Relaxed surfaces of NbTa15Ag15CuO48 (P1)

Miller indices refer to the conventional cell with roughly a = 11.2 Å, b = 11.1 Å, c = 11.2 Å, alpha = 59.1°, beta = 59.3°, gamma = 59.2°. A slab's termination, or an adsorbate's site, needn't be the most stable one. Unless it was free, the lattice is the bulk crystal's, which may come from another functional.

A (001) slab (30 Ag, 2 Cu, 2 Nb, 96 O and 30 Ta atoms), relaxed in r2SCAN with the first 91 atoms held:
160
Lattice="11.0147 0 0 -5.4795 9.7211 0 0 0 32.7516" pbc="T T F"
O 3.959 4.317 11.744
O -1.571 4.365 11.747
O -4.317 9.2 11.714
O 1.21 9.156 11.737
O -0.375 1.823 12.049
Ag 2.704 1.793 12
O 5.121 1.767 12.007
Ag 8.223 1.786 11.997
Ag -0.012 6.61 12.006
O -3.301 6.651 12.005
O 2.405 6.651 12.062
O 1.204 4.115 12.252
O 6.699 4.06 12.267
O -1.565 8.95 12.285
O 3.93 9.022 12.295
Ta -0.037 0.193 13.055
Ta 5.49 0.183 13.081
Ta 2.775 5.008 13.129
Ta -2.85 5.07 13.116
O 1.495 1.072 14.016
O 6.998 1.085 14.012
O -1.313 5.991 13.999
O 4.231 5.934 14.054
Ag -0.032 3.448 14.231
Ag 5.465 3.416 14.248
O 5.81 8.286 14.236
O 3.036 3.406 14.265
O 8.543 3.434 14.256
Ag -2.78 8.292 14.264
O 0.303 8.278 14.253
Ag 2.731 8.288 14.265
O 4.253 0.882 14.538
O 1.454 5.711 14.519
O 6.97 5.723 14.545
O 9.771 0.905 14.563
Ta 8.272 1.835 15.347
Ta -0.022 6.69 15.341
Ta 5.464 6.749 15.342
Ta 2.732 1.764 15.373
O 1.156 2.732 16.249
O 6.672 2.757 16.245
O -1.554 7.618 16.267
O 3.941 7.627 16.267
Ag -0.041 0.192 16.528
Ag 5.446 0.216 16.532
O 7.867 0.242 16.536
Ag -2.816 5.09 16.529
Ag 2.732 5.097 16.485
O 2.386 0.223 16.555
O -0.405 5.09 16.551
O 5.151 5.118 16.59
O 3.922 2.571 16.782
O 9.406 2.585 16.815
O 1.192 7.404 16.762
O 6.701 7.422 16.767
Ta -0.015 3.483 17.582
Nb 5.477 3.493 17.565
Ta 2.683 8.376 17.632
Ta -2.769 8.287 17.656
O 7.045 4.339 18.546
O 1.527 4.408 18.454
O 4.226 9.253 18.531
O -1.279 9.239 18.559
Ag -0.036 6.747 18.75
O 0.292 1.842 18.763
Ag 2.719 1.857 18.753
O 5.775 1.852 18.764
Ag 8.202 1.872 18.786
O -2.456 6.676 18.767
O 3.046 6.728 18.784
Ag 5.49 6.723 18.753
O -4.032 9.009 19.047
O 1.465 9.037 19.042
O 4.241 4.168 19.096
O -1.16 4.144 19.207
Ta -0.048 0.27 19.869
Ta 5.434 0.323 19.901
Ta -2.767 5.06 19.923
Ta 2.767 5.146 19.855
Cu 0.267 3.707 20.51
O 1.152 6.075 20.749
O 3.899 1.241 20.781
O 9.429 1.192 20.778
O 6.679 6.032 20.771
O 2.168 3.527 21.04
Ag 5.458 3.485 21.041
Ag -2.802 8.382 21.032
Ag 2.694 8.39 21.035
O 5.111 8.363 21.042
O 7.875 3.526 21.096
O -0.385 8.42 21.084
O 8.684 1.006 7.148
O 0.447 5.916 7.15
Ag -0.083 0.836 7.165
Ag 2.75 5.696 7.157
Ag 2.521 8.556 7.242
Ag -0.208 3.688 7.263
Ag 6.608 4.512 7.33
Ag -1.724 9.36 7.303
O 2.078 0.869 7.395
O 4.937 5.74 7.394
O 2.104 3.573 7.57
O 4.805 8.42 7.698
O 8.427 3.648 7.829
O 0.123 8.548 7.844
Ta 2.618 2.207 8.637
Ta 8.441 1.944 8.721
Nb 0.236 6.846 8.698
Ta 5.428 7.047 8.673
O -3.846 7.639 9.238
O 4.347 2.791 9.289
Ag 5.625 0.474 9.442
Ag -2.592 5.315 9.459
O 1.874 7.235 9.498
O -1 2.392 9.575
O 0.106 4.989 9.717
O 8.387 0.088 9.763
O 3.153 0.276 9.854
O 6.921 2.407 9.892
O 5.927 5.137 9.943
O -1.283 7.305 9.957
O 1.523 2.51 10.112
O 4.433 7.309 10.299
Ta -2.726 8.449 10.735
Ta 5.448 3.52 10.765
Ta -0.021 3.518 10.876
Ta 2.782 8.3 10.898
Cu 5.898 6.705 11.431
O 1.163 0.936 21.326
O 6.681 1.007 21.32
O 3.922 5.831 21.341
O -1.615 5.916 21.345
Ta -0.07 6.772 22.031
Ta 5.454 6.751 22.048
Ta 2.611 1.915 22.055
Ta 8.22 1.882 22.08
O 4.107 2.947 22.995
O -4.073 7.741 23.04
O 1.446 7.744 23.038
O -1.402 2.901 23.085
O 3.189 0.373 23.247
O 0.463 5.219 23.211
O 8.73 0.341 23.277
O 5.976 5.196 23.261
O 1.529 2.425 23.755
O 7.001 2.388 23.778
O -1.152 7.342 23.801
O 4.342 7.284 23.781
Ta 0.057 3.592 23.973
Ta 5.541 3.561 24.006
Ta 2.852 8.413 24.029
Ta -2.661 8.452 24.017
Ag 7.014 0.952 25.499
Ag 4.306 5.861 25.525
Ag 1.629 1.07 25.557
Ag -0.932 5.972 25.551
O 5.059 3.804 25.742
O -0.311 3.869 25.729
O 2.368 8.648 25.767
O -3.113 8.728 25.754

A (101) slab (30 Ag, 2 Cu, 2 Nb, 96 O and 30 Ta atoms), relaxed in r2SCAN with the first 64 atoms held:
160
Lattice="11.0514 0 0 -0.0008 11.1591 0 0 0 30.6329" pbc="T T F"
O 6.644 2.006 12.995
O 7.093 4.725 13.127
O 1.204 7.506 13.141
O 1.554 10.284 13.132
O 1.177 1.929 13.196
O 1.544 4.709 13.155
O 6.711 7.522 13.166
O 7.077 10.324 13.161
Nb 0.084 0.353 13.337
Ta 5.516 0.408 13.321
Ta 5.597 5.937 13.332
Ta 0.008 5.978 13.346
Ta 8.371 3.123 13.389
Ta 2.815 3.195 13.354
Ta 2.83 8.695 13.385
Ta 8.307 8.771 13.379
O 9.455 1.547 13.609
O 3.933 1.563 13.556
O 4.327 4.365 13.581
O 9.834 4.364 13.606
O 3.96 7.149 13.627
O 9.483 7.152 13.556
O 9.84 9.935 13.581
O 4.31 9.955 13.591
Ag 2.748 0.407 15.319
Ag 8.282 0.355 15.321
O 5.826 0.454 15.294
Ag 0.033 3.16 15.326
O 2.462 3.174 15.326
Ag 5.523 3.179 15.326
O 7.936 3.157 15.315
Ag 2.756 5.937 15.329
O 5.829 5.95 15.33
O 0.295 5.984 15.315
Ag 8.287 5.985 15.319
O 7.985 8.743 15.328
O 2.411 8.791 15.339
Ag 5.558 8.769 15.32
Ag 11.045 8.762 15.33
O 0.308 0.319 15.358
O 9.486 4.775 17.034
O 4.302 7.563 17.04
O 3.938 10.383 17.049
O 4.31 1.99 17.082
O 9.835 1.974 17.059
O 3.96 4.773 17.085
O 9.84 7.567 17.078
O 9.46 10.363 17.091
Ta 5.573 0.43 17.267
Ta 11.042 0.357 17.297
Ta 2.755 3.17 17.285
Ta 8.346 3.214 17.279
Ta 5.536 5.945 17.269
Ta 0.043 6.008 17.28
Ta 2.837 8.791 17.275
Ta 8.309 8.751 17.31
O 1.548 1.613 17.501
O 7.075 1.654 17.51
O 1.188 4.419 17.477
O 6.732 4.43 17.517
O 1.562 7.211 17.516
O 7.058 7.226 17.507
O 6.708 10.011 17.452
O 1.121 9.93 17.661
Ag 7.249 10.514 6.828
Ag 8.211 6.058 7.412
O 0.55 0.32 7.507
O 5.84 0.829 7.483
Ag 5.892 3.055 7.458
O 0.419 5.862 7.486
O 7.89 8.53 7.463
Ag 2.739 0.288 7.553
O 6.062 5.258 7.632
Ag 2.63 5.832 7.571
Ag 5.59 8.397 7.561
O 4.12 7.252 8.896
O 4.076 10.013 8.903
O 9.384 4.548 9.018
O 4.003 1.699 9.102
O 9.632 1.742 9.079
O 3.904 4.499 9.055
Ta 11.028 0.341 9.205
Ta 10.997 5.8 9.22
O 9.688 7.288 9.237
O 9.61 10.105 9.177
Ta 5.531 0.312 9.323
Ta 8.361 8.677 9.321
Ta 5.542 5.774 9.377
O 1.249 4.323 9.615
O 6.87 7.14 9.643
O 1.47 7.214 9.627
Ta 2.766 8.637 9.618
O 1.391 9.946 9.625
O 6.775 10.004 9.563
O 6.978 1.624 9.737
O 1.388 1.672 9.745
Ta 8.362 3.034 9.687
Ta 2.779 3.065 9.688
O 6.718 4.232 9.978
Ag 8.377 0.2 11.325
Ag 2.73 0.306 11.347
O 5.137 0.305 11.336
Ag 2.709 5.907 11.347
Ag 5.696 8.726 11.331
Ag 10.992 8.72 11.328
O 10.764 0.287 11.437
O 3.311 3.119 11.441
O 8.906 3.084 11.438
Ag 0.182 3.173 11.418
O 10.774 5.843 11.41
O 5.1 5.877 11.407
Ag 8.352 6.029 11.369
O 3.245 8.662 11.401
O 8.502 8.69 11.385
Cu 6.094 3.166 11.505
O 10.545 0.384 19.236
O 3.014 3.298 19.225
O 8.53 3.264 19.224
O 10.543 6.148 19.18
O 3.19 8.883 19.227
Ag 2.722 0.476 19.343
O 5.24 0.509 19.285
Ag 10.963 3.27 19.341
Ag 2.718 5.98 19.311
O 5.223 6.047 19.288
O 8.609 8.855 19.286
Ag 5.493 3.262 19.42
Ag 8.103 5.777 19.394
Ag 5.526 8.829 19.43
Cu 0.939 8.885 19.367
Ag 8.141 0.722 19.495
O 1.271 1.892 20.928
O 1.316 7.605 20.859
Ta 10.97 0.449 21.022
O 1.371 4.875 21.024
Ta 10.974 6.173 20.97
O 1.439 10.369 21.045
Ta 5.445 0.586 21.135
Nb 5.417 5.991 21.142
Ta 8.303 8.875 21.096
O 6.967 7.526 21.215
O 7.011 10.326 21.187
O 6.848 1.919 21.401
Ta 2.621 3.281 21.438
O 6.903 4.746 21.355
O 9.737 4.749 21.393
O 9.694 1.838 21.463
O 4.091 1.879 21.491
O 4.148 4.676 21.521
Ta 2.886 8.9 21.522
O 4.218 7.445 21.579
O 4.282 10.287 21.648
Ta 8.336 3.309 21.662
O 9.713 7.531 21.702
O 9.752 10.21 21.715
O 1.996 3.274 23.114
Ag 0.104 8.837 23.079
O 2.284 8.812 23.193
Ag 10.897 3.325 23.433
O 8.6 3.35 23.409
